Relaxed structures: FeSi2

Biaxial strain was applied to FeSi2 in the (001) plane. Positive strain is tensile. The atoms and the rest of the lattice relaxed, so that the only stress is the imposed one.

FeSi2 (Fm-3m), relaxed in WC (GPAW):
{"group": "Fm-3m", "cell": {"a": 5.365}, "sites": [["Fe", "4a", 0, 0, 0], ["Si", "8c", 0.25, 0.25, 0.25]]}

FeSi2 (Fm-3m), relaxed in MS-PBEl (VASP):
{"group": "Fm-3m", "cell": {"a": 5.356}, "sites": [["Fe", "4a", 0, 0, 0], ["Si", "8c", 0.25, 0.25, 0.25]]}

FeSi2 (Fm-3m), relaxed in MS2 (GPAW):
{"group": "Fm-3m", "cell": {"a": 5.366}, "sites": [["Fe", "4a", 0, 0, 0], ["Si", "8c", 0.25, 0.25, 0.25]]}

FeSi2 (Fm-3m), +1.2% biaxial strain in the (001) plane, relaxed in r2SCAN (our DFT code):
{"group": "I4/mmm", "cell": {"a": 3.824, "c": 5.247}, "sites": [["Fe", "2a", 0, 0, 0], ["Si", "4d", 0, 0.5, 0.25]]}

FeSi2 (Fm-3m), +1.2% biaxial strain in the (001) plane, relaxed in PBEsol (VASP):
{"group": "I4/mmm", "cell": {"a": 3.823, "c": 5.245}, "sites": [["Fe", "2a", 0, 0, 0], ["Si", "4d", 0, 0.5, 0.25]]}

FeSi2 (Fm-3m), +1.2% biaxial strain in the (001) plane, relaxed in WC (GPAW):
{"group": "I4/mmm", "cell": {"a": 3.839, "c": 5.266}, "sites": [["Fe", "2a", 0, 0, 0], ["Si", "4d", 0, 0.5, 0.25]]}

FeSi2 (Fm-3m), +1.2% biaxial strain in the (001) plane, relaxed in MS-PBEl (VASP):
{"group": "I4/mmm", "cell": {"a": 3.832, "c": 5.26}, "sites": [["Fe", "2a", 0, 0, 0], ["Si", "4d", 0, 0.5, 0.25]]}

FeSi2 (Fm-3m), +1.2% biaxial strain in the (001) plane, relaxed in MS2 (GPAW):
{"group": "I4/mmm", "cell": {"a": 3.84, "c": 5.267}, "sites": [["Fe", "2a", 0, 0, 0], ["Si", "4d", 0, 0.5, 0.25]]}

FeSi2 (Fm-3m), +1.2% biaxial strain in the (001) plane, relaxed in HSE06 (our DFT code):
{"group": "I4/mmm", "cell": {"a": 3.804, "c": 5.222}, "sites": [["Fe", "2a", 0, 0, 0], ["Si", "4d", 0, 0.5, 0.25]]}

FeSi2 (Fm-3m), +1.2% biaxial strain in the (001) plane, relaxed in LDA (SIESTA):
{"group": "I4/mmm", "cell": {"a": 3.805, "c": 5.227}, "sites": [["Fe", "2a", 0, 0, 0], ["Si", "4d", 0, 0.5, 0.25]]}

FeSi2 (Fm-3m), +2.4% biaxial strain in the (001) plane, relaxed in r2SCAN (our DFT code):
{"group": "I4/mmm", "cell": {"a": 3.869, "c": 5.17}, "sites": [["Fe", "2a", 0, 0, 0], ["Si", "4d", 0, 0.5, 0.25]]}

FeSi2 (Fm-3m), +2.4% biaxial strain in the (001) plane, relaxed in PBEsol (VASP):
{"group": "I4/mmm", "cell": {"a": 3.868, "c": 5.168}, "sites": [["Fe", "2a", 0, 0, 0], ["Si", "4d", 0, 0.5, 0.25]]}

FeSi2 (Fm-3m), +2.4% biaxial strain in the (001) plane, relaxed in WC (GPAW):
{"group": "I4/mmm", "cell": {"a": 3.885, "c": 5.187}, "sites": [["Fe", "2a", 0, 0, 0], ["Si", "4d", 0, 0.5, 0.25]]}

FeSi2 (Fm-3m), +2.4% biaxial strain in the (001) plane, relaxed in MS-PBEl (VASP):
{"group": "I4/mmm", "cell": {"a": 3.878, "c": 5.18}, "sites": [["Fe", "2a", 0, 0, 0], ["Si", "4d", 0, 0.5, 0.25]]}

FeSi2 (Fm-3m), +2.4% biaxial strain in the (001) plane, relaxed in MS2 (GPAW):
{"group": "I4/mmm", "cell": {"a": 3.886, "c": 5.182}, "sites": [["Fe", "2a", 0, 0, 0], ["Si", "4d", 0, 0.5, 0.25]]}

FeSi2 (Fm-3m), +2.4% biaxial strain in the (001) plane, relaxed in HSE06 (our DFT code):
{"group": "I4/mmm", "cell": {"a": 3.849, "c": 5.139}, "sites": [["Fe", "2a", 0, 0, 0], ["Si", "4d", 0, 0.5, 0.25]]}

FeSi2 (Fm-3m), +2.4% biaxial strain in the (001) plane, relaxed in LDA (SIESTA):
{"group": "I4/mmm", "cell": {"a": 3.85, "c": 5.152}, "sites": [["Fe", "2a", 0, 0, 0], ["Si", "4d", 0, 0.5, 0.25]]}

FeSi2 (Fm-3m), +3.6% biaxial strain in the (001) plane, relaxed in r2SCAN (our DFT code):
{"group": "I4/mmm", "cell": {"a": 3.914, "c": 5.107}, "sites": [["Fe", "2a", 0, 0, 0], ["Si", "4d", 0, 0.5, 0.25]]}

FeSi2 (Fm-3m), +3.6% biaxial strain in the (001) plane, relaxed in PBEsol (VASP):
{"group": "I4/mmm", "cell": {"a": 3.913, "c": 5.106}, "sites": [["Fe", "2a", 0, 0, 0], ["Si", "4d", 0, 0.5, 0.25]]}

FeSi2 (Fm-3m), +3.6% biaxial strain in the (001) plane, relaxed in WC (GPAW):
{"group": "I4/mmm", "cell": {"a": 3.93, "c": 5.122}, "sites": [["Fe", "2a", 0, 0, 0], ["Si", "4d", 0, 0.5, 0.25]]}

FeSi2 (Fm-3m), +3.6% biaxial strain in the (001) plane, relaxed in MS-PBEl (VASP):
{"group": "I4/mmm", "cell": {"a": 3.923, "c": 5.111}, "sites": [["Fe", "2a", 0, 0, 0], ["Si", "4d", 0, 0.5, 0.25]]}

FeSi2 (Fm-3m), +3.6% biaxial strain in the (001) plane, relaxed in MS2 (GPAW):
{"group": "I4/mmm", "cell": {"a": 3.931, "c": 5.109}, "sites": [["Fe", "2a", 0, 0, 0], ["Si", "4d", 0, 0.5, 0.25]]}

FeSi2 (Fm-3m), +3.6% biaxial strain in the (001) plane, relaxed in HSE06 (our DFT code):
{"group": "I4/mmm", "cell": {"a": 3.894, "c": 5.077}, "sites": [["Fe", "2a", 0, 0, 0], ["Si", "4d", 0, 0.5, 0.25]]}

FeSi2 (Fm-3m), +3.6% biaxial strain in the (001) plane, relaxed in LDA (SIESTA):
{"group": "I4/mmm", "cell": {"a": 3.895, "c": 5.09}, "sites": [["Fe", "2a", 0, 0, 0], ["Si", "4d", 0, 0.5, 0.25]]}

FeSi2 (Fm-3m), +3.6% biaxial strain in the (001) plane, other dimensions held, relaxed in r2SCAN (our DFT code):
{"group": "I4/mmm", "cell": {"a": 3.914, "c": 5.343}, "sites": [["Fe", "2a", 0, 0, 0], ["Si", "4d", 0, 0.5, 0.25]]}

FeSi2 (Fm-3m), +3.6% biaxial strain in the (001) plane, other dimensions held, relaxed in PBEsol (VASP):
{"group": "I4/mmm", "cell": {"a": 3.913, "c": 5.342}, "sites": [["Fe", "2a", 0, 0, 0], ["Si", "4d", 0, 0.5, 0.25]]}

FeSi2 (Fm-3m), +3.6% biaxial strain in the (001) plane, other dimensions held, relaxed in WC (GPAW):
{"group": "I4/mmm", "cell": {"a": 3.93, "c": 5.365}, "sites": [["Fe", "2a", 0, 0, 0], ["Si", "4d", 0, 0.5, 0.25]]}

FeSi2 (Fm-3m), +3.6% biaxial strain in the (001) plane, other dimensions held, relaxed in MS-PBEl (VASP):
{"group": "I4/mmm", "cell": {"a": 3.923, "c": 5.355}, "sites": [["Fe", "2a", 0, 0, 0], ["Si", "4d", 0, 0.5, 0.25]]}

FeSi2 (Fm-3m), +3.6% biaxial strain in the (001) plane, other dimensions held, relaxed in MS2 (GPAW):
{"group": "I4/mmm", "cell": {"a": 3.931, "c": 5.367}, "sites": [["Fe", "2a", 0, 0, 0], ["Si", "4d", 0, 0.5, 0.25]]}

FeSi2 (Fm-3m), +3.6% biaxial strain in the (001) plane, other dimensions held, relaxed in HSE06 (our DFT code):
{"group": "I4/mmm", "cell": {"a": 3.894, "c": 5.315}, "sites": [["Fe", "2a", 0, 0, 0], ["Si", "4d", 0, 0.5, 0.25]]}

FeSi2 (Fm-3m), +3.6% biaxial strain in the (001) plane, other dimensions held, relaxed in LDA (SIESTA):
{"group": "I4/mmm", "cell": {"a": 3.895, "c": 5.317}, "sites": [["Fe", "2a", 0, 0, 0], ["Si", "4d", 0, 0.5, 0.25]]}
